Relaxed structures from a DFT study of NH2 adsorbed on Mo(110) precovered with 1.7 C6H6 per nm²

They can include metastable forms and reference structures, such as a clean host or a free molecule. Learned potentials proposed many of the starting structures, and made any amorphous part.

A slab (C18H20Mo100N), relaxed in rev-vdW-DF2 with the first 50 atoms held:
139
Lattice="13.6343 0 0 -4.5448 12.8545 0 0 0 22.5" pbc="T T F"
Mo 0 0 6
Mo 2.727 0 6
Mo 5.454 0 6
Mo 8.181 0 6
Mo 10.907 0 6
Mo -0.909 2.571 6
Mo 1.818 2.571 6
Mo 4.545 2.571 6
Mo 7.272 2.571 6
Mo 9.998 2.571 6
Mo -1.818 5.142 6
Mo 0.909 5.142 6
Mo 3.636 5.142 6
Mo 6.363 5.142 6
Mo 9.089 5.142 6
Mo -2.727 7.713 6
Mo 0 7.713 6
Mo 2.727 7.713 6
Mo 5.454 7.713 6
Mo 8.181 7.713 6
Mo -3.636 10.284 6
Mo -0.909 10.284 6
Mo 1.818 10.284 6
Mo 4.545 10.284 6
Mo 7.272 10.284 6
Mo 0.909 1.286 8.226
Mo 3.636 1.286 8.226
Mo 6.363 1.286 8.226
Mo 9.089 1.286 8.226
Mo 11.816 1.286 8.226
Mo 0 3.856 8.226
Mo 2.727 3.856 8.226
Mo 5.454 3.856 8.226
Mo 8.181 3.856 8.226
Mo 10.907 3.856 8.226
Mo -0.909 6.427 8.226
Mo 1.818 6.427 8.226
Mo 4.545 6.427 8.226
Mo 7.272 6.427 8.226
Mo 9.999 6.427 8.226
Mo -1.818 8.998 8.226
Mo 0.909 8.998 8.226
Mo 3.636 8.998 8.226
Mo 6.363 8.998 8.226
Mo 9.089 8.998 8.226
Mo -2.727 11.569 8.226
Mo 0 11.569 8.226
Mo 2.727 11.569 8.226
Mo 5.454 11.569 8.226
Mo 8.181 11.569 8.226
Mo 10.912 0.006 10.435
Mo -0.912 2.583 10.44
Mo 4.543 2.576 10.426
Mo 0.906 5.13 10.443
Mo 9.102 5.139 10.437
Mo 2.73 7.709 10.43
Mo 8.192 7.709 10.449
Mo -3.631 10.277 10.438
Mo -0.927 10.291 10.447
Mo 4.544 10.281 10.422
Mo -1.822 12.848 10.444
Mo 0.002 0.003 10.48
Mo 5.44 0.015 10.453
Mo 1.829 2.566 10.475
Mo 7.28 2.562 10.481
Mo 10.008 2.579 10.462
Mo 3.624 5.13 10.463
Mo 6.356 5.138 10.473
Mo 11.812 5.145 10.471
Mo -2.714 7.715 10.462
Mo 0.01 7.705 10.46
Mo 5.446 7.73 10.455
Mo 1.813 10.294 10.481
Mo 7.265 10.283 10.473
Mo 3.648 12.831 10.45
Mo 6.341 1.241 12.542
Mo 7.33 6.462 12.548
Mo 0.867 1.338 12.59
Mo -0.002 3.862 12.572
Mo 2.767 3.86 12.586
Mo 10.862 3.869 12.595
Mo -0.92 6.415 12.59
Mo 10.007 6.425 12.607
Mo -1.813 8.977 12.589
Mo 0.877 9.007 12.578
Mo 6.387 8.968 12.58
Mo 9.1 9 12.59
Mo 8.214 11.512 12.59
Mo 2.736 11.58 12.57
Mo 3.629 1.28 12.677
Mo 9.061 1.293 12.738
Mo 11.797 1.281 12.696
Mo 8.165 3.836 12.682
Mo 5.465 3.884 12.655
Mo 1.832 6.426 12.683
Mo 4.579 6.412 12.738
Mo 3.651 8.974 12.661
Mo 0.025 11.546 12.749
Mo -2.704 11.579 12.699
Mo 5.457 11.573 12.662
N 6.797 3.835 14.377
C 2.065 0.53 14.625
C 2.039 8.209 14.61
C 7 12.303 14.621
C 4.523 0.331 14.847
C 4.496 7.999 14.836
C 3.336 8.844 14.846
C 4.543 12.525 14.798
C 11.712 0.877 14.882
C 9.201 1.124 14.912
H 1.189 1.165 14.878
C 3.358 1.164 14.872
C 10.539 1.701 14.875
C 3.049 5.964 14.856
C 4.383 6.548 14.918
C 1.874 6.783 14.874
H 1.151 8.832 14.862
C -1.456 11.144 14.89
C -0.126 11.732 14.932
C 5.702 11.676 14.85
H 7.869 11.662 14.881
C -2.636 11.955 14.888
H 6.858 3.01 14.983
H 6.779 4.662 14.984
H 3.582 12.097 15.12
H 5.474 0.77 15.176
H 10.637 2.733 15.23
H 2.953 4.926 15.2
H 5.45 8.423 15.174
H -1.55 10.108 15.234
H 3.406 2.157 15.323
H 0.954 6.413 15.329
H 3.381 9.82 15.336
H 5.647 10.7 15.335
H 12.614 1.242 15.376
H 0.668 11.185 15.447
H -3.539 11.581 15.373
H 8.431 1.662 15.47
H 5.161 6 15.454

A slab (C18H20Mo100N), relaxed in rev-vdW-DF2 with the first 50 atoms held:
139
Lattice="13.6343 0 0 -4.5448 12.8545 0 0 0 22.5" pbc="T T F"
Mo 0 0 6
Mo 2.727 0 6
Mo 5.454 0 6
Mo 8.181 0 6
Mo 10.907 0 6
Mo -0.909 2.571 6
Mo 1.818 2.571 6
Mo 4.545 2.571 6
Mo 7.272 2.571 6
Mo 9.998 2.571 6
Mo -1.818 5.142 6
Mo 0.909 5.142 6
Mo 3.636 5.142 6
Mo 6.363 5.142 6
Mo 9.089 5.142 6
Mo -2.727 7.713 6
Mo 0 7.713 6
Mo 2.727 7.713 6
Mo 5.454 7.713 6
Mo 8.181 7.713 6
Mo -3.636 10.284 6
Mo -0.909 10.284 6
Mo 1.818 10.284 6
Mo 4.545 10.284 6
Mo 7.272 10.284 6
Mo 0.909 1.286 8.226
Mo 3.636 1.286 8.226
Mo 6.363 1.286 8.226
Mo 9.089 1.286 8.226
Mo 11.816 1.286 8.226
Mo 0 3.856 8.226
Mo 2.727 3.856 8.226
Mo 5.454 3.856 8.226
Mo 8.181 3.856 8.226
Mo 10.907 3.856 8.226
Mo -0.909 6.427 8.226
Mo 1.818 6.427 8.226
Mo 4.545 6.427 8.226
Mo 7.272 6.427 8.226
Mo 9.999 6.427 8.226
Mo -1.818 8.998 8.226
Mo 0.909 8.998 8.226
Mo 3.636 8.998 8.226
Mo 6.363 8.998 8.226
Mo 9.089 8.998 8.226
Mo -2.727 11.569 8.226
Mo 0 11.569 8.226
Mo 2.727 11.569 8.226
Mo 5.454 11.569 8.226
Mo 8.181 11.569 8.226
Mo 8.176 0.002 10.435
Mo 1.825 2.57 10.441
Mo 6.367 5.142 10.434
Mo 11.814 5.143 10.434
Mo -0.004 7.714 10.444
Mo 8.182 7.732 10.448
Mo 1.823 10.27 10.447
Mo 7.286 10.284 10.442
Mo -4.537 12.853 10.443
Mo 2.719 0.009 10.459
Mo -0.893 2.563 10.462
Mo 4.548 2.558 10.451
Mo 7.26 2.577 10.452
Mo 9.993 2.585 10.461
Mo 0.89 5.147 10.464
Mo 3.63 5.138 10.456
Mo 9.08 5.158 10.457
Mo -2.716 7.694 10.466
Mo 2.703 7.725 10.456
Mo 5.455 7.717 10.468
Mo -0.901 10.28 10.46
Mo 4.555 10.273 10.471
Mo 9.997 10.282 10.462
Mo 0.913 12.848 10.456
Mo 6.378 12.847 10.459
Mo 0.005 3.855 12.542
Mo 5.427 11.627 12.527
Mo 3.675 1.298 12.56
Mo 6.405 1.278 12.592
Mo 9.101 1.277 12.584
Mo 2.707 3.829 12.565
Mo 10.929 3.851 12.562
Mo 1.828 6.41 12.645
Mo 4.488 6.396 12.552
Mo 9.975 6.402 12.561
Mo -1.816 9 12.632
Mo 9.066 8.959 12.556
Mo -2.702 11.562 12.637
Mo 0.021 11.616 12.56
Mo 2.737 11.598 12.58
Mo 0.921 1.291 12.724
Mo 11.812 1.293 12.655
Mo 8.203 3.835 12.747
Mo 5.469 3.853 12.686
Mo -0.925 6.415 12.729
Mo 7.261 6.415 12.68
Mo 0.949 9.007 12.725
Mo 6.358 8.97 12.653
Mo 3.687 9.06 12.655
Mo 8.174 11.556 12.705
N 5.02 9.067 14.39
C 5.619 5.55 14.619
C 12.201 0.094 14.791
C 13.037 1.288 14.788
C 0.584 6.403 14.799
C 1.437 7.582 14.795
C -1.425 7.855 14.796
C -0.572 9.036 14.777
C -3.946 11.53 14.778
C -3.109 12.723 14.794
C 0.834 1.17 14.94
C 6.678 3.325 14.853
C 7.996 3.937 14.931
C 5.486 4.121 14.879
C 8.082 5.386 14.858
H 4.71 6.138 14.873
C 6.905 6.211 14.858
C -0.844 6.544 14.946
C 0.858 8.898 14.932
C 8.257 11.644 14.923
H 5.067 8.273 15.036
H 4.958 9.919 14.956
H 11.171 0.197 15.142
H 12.586 2.221 15.139
H 1.02 5.461 15.144
H -2.455 7.974 15.143
H -1.003 9.981 15.122
H -3.5 10.591 15.119
H -2.077 12.621 15.142
H 6.601 2.278 15.174
H 9.02 5.838 15.204
H 2.463 7.468 15.151
H 4.571 3.721 15.32
H 1.388 1.964 15.44
H 8.802 3.385 15.419
H -1.414 5.755 15.437
H 6.945 7.183 15.353
H 1.422 9.684 15.433
H 7.702 10.842 15.409

A slab (C18H20Mo100N), relaxed in rev-vdW-DF2 with the first 50 atoms held:
139
Lattice="13.6343 0 0 -4.5448 12.8545 0 0 0 22.5" pbc="T T F"
Mo 0 0 6
Mo 2.727 0 6
Mo 5.454 0 6
Mo 8.181 0 6
Mo 10.907 0 6
Mo -0.909 2.571 6
Mo 1.818 2.571 6
Mo 4.545 2.571 6
Mo 7.272 2.571 6
Mo 9.998 2.571 6
Mo -1.818 5.142 6
Mo 0.909 5.142 6
Mo 3.636 5.142 6
Mo 6.363 5.142 6
Mo 9.089 5.142 6
Mo -2.727 7.713 6
Mo 0 7.713 6
Mo 2.727 7.713 6
Mo 5.454 7.713 6
Mo 8.181 7.713 6
Mo -3.636 10.284 6
Mo -0.909 10.284 6
Mo 1.818 10.284 6
Mo 4.545 10.284 6
Mo 7.272 10.284 6
Mo 0.909 1.286 8.226
Mo 3.636 1.286 8.226
Mo 6.363 1.286 8.226
Mo 9.089 1.286 8.226
Mo 11.816 1.286 8.226
Mo 0 3.856 8.226
Mo 2.727 3.856 8.226
Mo 5.454 3.856 8.226
Mo 8.181 3.856 8.226
Mo 10.907 3.856 8.226
Mo -0.909 6.427 8.226
Mo 1.818 6.427 8.226
Mo 4.545 6.427 8.226
Mo 7.272 6.427 8.226
Mo 9.999 6.427 8.226
Mo -1.818 8.998 8.226
Mo 0.909 8.998 8.226
Mo 3.636 8.998 8.226
Mo 6.363 8.998 8.226
Mo 9.089 8.998 8.226
Mo -2.727 11.569 8.226
Mo 0 11.569 8.226
Mo 2.727 11.569 8.226
Mo 5.454 11.569 8.226
Mo 8.181 11.569 8.226
Mo 0.015 0.006 10.447
Mo 4.553 2.569 10.43
Mo 10.001 2.559 10.436
Mo -1.808 5.141 10.44
Mo 0.891 5.155 10.447
Mo 0.016 7.697 10.438
Mo 5.465 7.705 10.436
Mo 1.821 10.28 10.439
Mo 7.283 10.28 10.445
Mo -1.811 12.836 10.45
Mo 5.439 0.002 10.457
Mo 8.163 0.018 10.457
Mo 1.807 2.572 10.468
Mo 7.264 2.588 10.455
Mo 12.707 2.571 10.459
Mo 3.638 5.146 10.47
Mo 9.1 5.128 10.468
Mo 6.373 5.157 10.453
Mo 2.743 7.699 10.471
Mo 8.165 7.717 10.45
Mo 10.905 7.716 10.475
Mo -3.638 10.297 10.459
Mo -0.901 10.275 10.462
Mo 4.561 10.28 10.464
Mo 6.379 12.844 10.469
Mo 2.69 3.83 12.544
Mo 3.642 9.06 12.548
Mo 0.904 1.252 12.56
Mo 9.115 1.277 12.569
Mo 11.843 1.284 12.589
Mo 8.188 3.825 12.58
Mo 7.266 6.416 12.582
Mo 9.964 6.426 12.577
Mo -1.772 8.991 12.571
Mo 0.918 9.006 12.582
Mo 2.75 11.547 12.597
Mo -2.706 11.559 12.584
Mo 0.043 11.551 12.592
Mo 5.417 11.614 12.614
Mo 3.656 1.27 12.687
Mo 6.39 1.26 12.737
Mo 0.023 3.829 12.745
Mo 5.452 3.846 12.683
Mo 10.915 3.861 12.687
Mo -0.865 6.395 12.695
Mo 4.553 6.41 12.651
Mo 1.863 6.478 12.68
Mo 6.393 8.999 12.673
Mo 9.139 8.969 12.744
Mo 8.18 11.55 12.689
N 3.239 6.507 14.391
C 3.837 3.008 14.615
C 11.051 5.559 14.614
C 6.626 10.819 14.614
C 6.3 2.825 14.842
C 12.088 3.322 14.845
C 4.88 0.776 14.868
C 6.202 1.375 14.925
C 3.693 1.578 14.878
H 2.937 3.607 14.871
C 5.128 3.658 14.861
C -0.224 3.926 14.943
C 10.903 4.131 14.876
C -0.131 5.375 14.926
C -1.295 6.203 14.878
H 10.152 6.169 14.855
C 7.617 8.566 14.891
C 8.95 9.14 14.933
C 6.448 9.388 14.865
C 9.079 10.59 14.852
C 7.921 11.436 14.881
H 5.743 11.452 14.867
H 3.303 5.716 15.039
H 3.181 7.36 14.955
H 11.998 2.277 15.169
H 7.242 3.272 15.182
H 7.513 7.528 15.227
H -3.598 11.017 15.178
H 0.252 12.587 15.197
H 2.78 1.191 15.334
H 9.987 3.741 15.322
H 0.797 5.822 15.288
H -1.266 7.196 15.33
H 5.523 9.03 15.321
H 7.978 12.426 15.336
H 7.008 0.819 15.406
H 0.566 3.361 15.444
H 5.178 4.628 15.36
H 9.748 8.576 15.422

A slab (C18H18Mo100), relaxed in rev-vdW-DF2 with the first 50 atoms held:
136
Lattice="13.6343 0 0 -4.5448 12.8545 0 0 0 22.5" pbc="T T F"
Mo 0 0 6
Mo 2.727 0 6
Mo 5.454 0 6
Mo 8.181 0 6
Mo 10.907 0 6
Mo -0.909 2.571 6
Mo 1.818 2.571 6
Mo 4.545 2.571 6
Mo 7.272 2.571 6
Mo 9.998 2.571 6
Mo -1.818 5.142 6
Mo 0.909 5.142 6
Mo 3.636 5.142 6
Mo 6.363 5.142 6
Mo 9.089 5.142 6
Mo -2.727 7.713 6
Mo 0 7.713 6
Mo 2.727 7.713 6
Mo 5.454 7.713 6
Mo 8.181 7.713 6
Mo -3.636 10.284 6
Mo -0.909 10.284 6
Mo 1.818 10.284 6
Mo 4.545 10.284 6
Mo 7.272 10.284 6
Mo 0.909 1.286 8.226
Mo 3.636 1.286 8.226
Mo 6.363 1.286 8.226
Mo 9.089 1.286 8.226
Mo 11.816 1.286 8.226
Mo 0 3.856 8.226
Mo 2.727 3.856 8.226
Mo 5.454 3.856 8.226
Mo 8.181 3.856 8.226
Mo 10.907 3.856 8.226
Mo -0.909 6.427 8.226
Mo 1.818 6.427 8.226
Mo 4.545 6.427 8.226
Mo 7.272 6.427 8.226
Mo 9.999 6.427 8.226
Mo -1.818 8.998 8.226
Mo 0.909 8.998 8.226
Mo 3.636 8.998 8.226
Mo 6.363 8.998 8.226
Mo 9.089 8.998 8.226
Mo -2.727 11.569 8.226
Mo 0 11.569 8.226
Mo 2.727 11.569 8.226
Mo 5.454 11.569 8.226
Mo 8.181 11.569 8.226
Mo 10.911 0.006 10.44
Mo -0.909 2.582 10.439
Mo 4.556 2.575 10.433
Mo 0.905 5.131 10.442
Mo 9.084 5.139 10.448
Mo 2.732 7.709 10.435
Mo -3.63 10.278 10.436
Mo -0.926 10.293 10.447
Mo 4.544 10.281 10.426
Mo -1.818 12.85 10.444
Mo 0.002 0 10.48
Mo 5.443 0.016 10.453
Mo 7.292 2.55 10.467
Mo 1.831 2.566 10.474
Mo 10.015 2.567 10.457
Mo 3.618 5.143 10.46
Mo 6.344 5.149 10.461
Mo 11.809 5.145 10.471
Mo -2.716 7.717 10.461
Mo 0.01 7.706 10.46
Mo 5.45 7.729 10.463
Mo 8.192 7.708 10.45
Mo 1.813 10.295 10.48
Mo 7.265 10.282 10.474
Mo 3.646 12.831 10.458
Mo 0.876 1.335 12.587
Mo 6.354 1.291 12.581
Mo 5.464 3.85 12.569
Mo 0 3.862 12.575
Mo 2.754 3.863 12.58
Mo 8.174 3.882 12.585
Mo 10.885 3.866 12.588
Mo -0.926 6.417 12.59
Mo 7.31 6.411 12.595
Mo 9.996 6.431 12.611
Mo -1.811 8.978 12.587
Mo 0.876 9.007 12.578
Mo 6.394 8.959 12.579
Mo 9.092 8.989 12.591
Mo 8.214 11.514 12.589
Mo 2.731 11.588 12.569
Mo 3.635 1.282 12.686
Mo 9.064 1.304 12.742
Mo 11.805 1.282 12.695
Mo 1.827 6.43 12.685
Mo 4.576 6.405 12.742
Mo 3.655 8.972 12.663
Mo -2.705 11.574 12.697
Mo 0.031 11.55 12.747
Mo 5.455 11.578 12.665
C 2.084 0.547 14.622
C 2.034 8.196 14.607
C 7.004 12.314 14.615
C 4.541 0.332 14.845
C 4.551 12.547 14.828
C 11.724 0.887 14.882
C 9.221 1.141 14.926
H 1.21 1.185 14.875
C 3.379 1.172 14.877
C 10.555 1.715 14.889
C 3.037 5.95 14.868
C 4.368 6.533 14.933
C 1.864 6.771 14.876
C 4.489 7.979 14.863
H 1.148 8.821 14.857
C 3.333 8.828 14.851
C -1.452 11.154 14.898
C -0.119 11.734 14.932
C 5.704 11.692 14.857
H 7.872 11.669 14.874
C -2.627 11.971 14.884
H 5.493 0.771 15.17
H 10.657 2.749 15.237
H 2.937 4.91 15.205
H 5.443 8.4 15.201
H -1.552 10.12 15.245
H 3.589 12.123 15.15
H 3.434 2.161 15.333
H 0.941 6.404 15.329
H 3.376 9.805 15.338
H 5.649 10.713 15.335
H 12.63 1.246 15.371
H 8.424 1.708 15.413
H 5.17 5.964 15.407
H 0.675 11.181 15.44
H -3.532 11.605 15.371
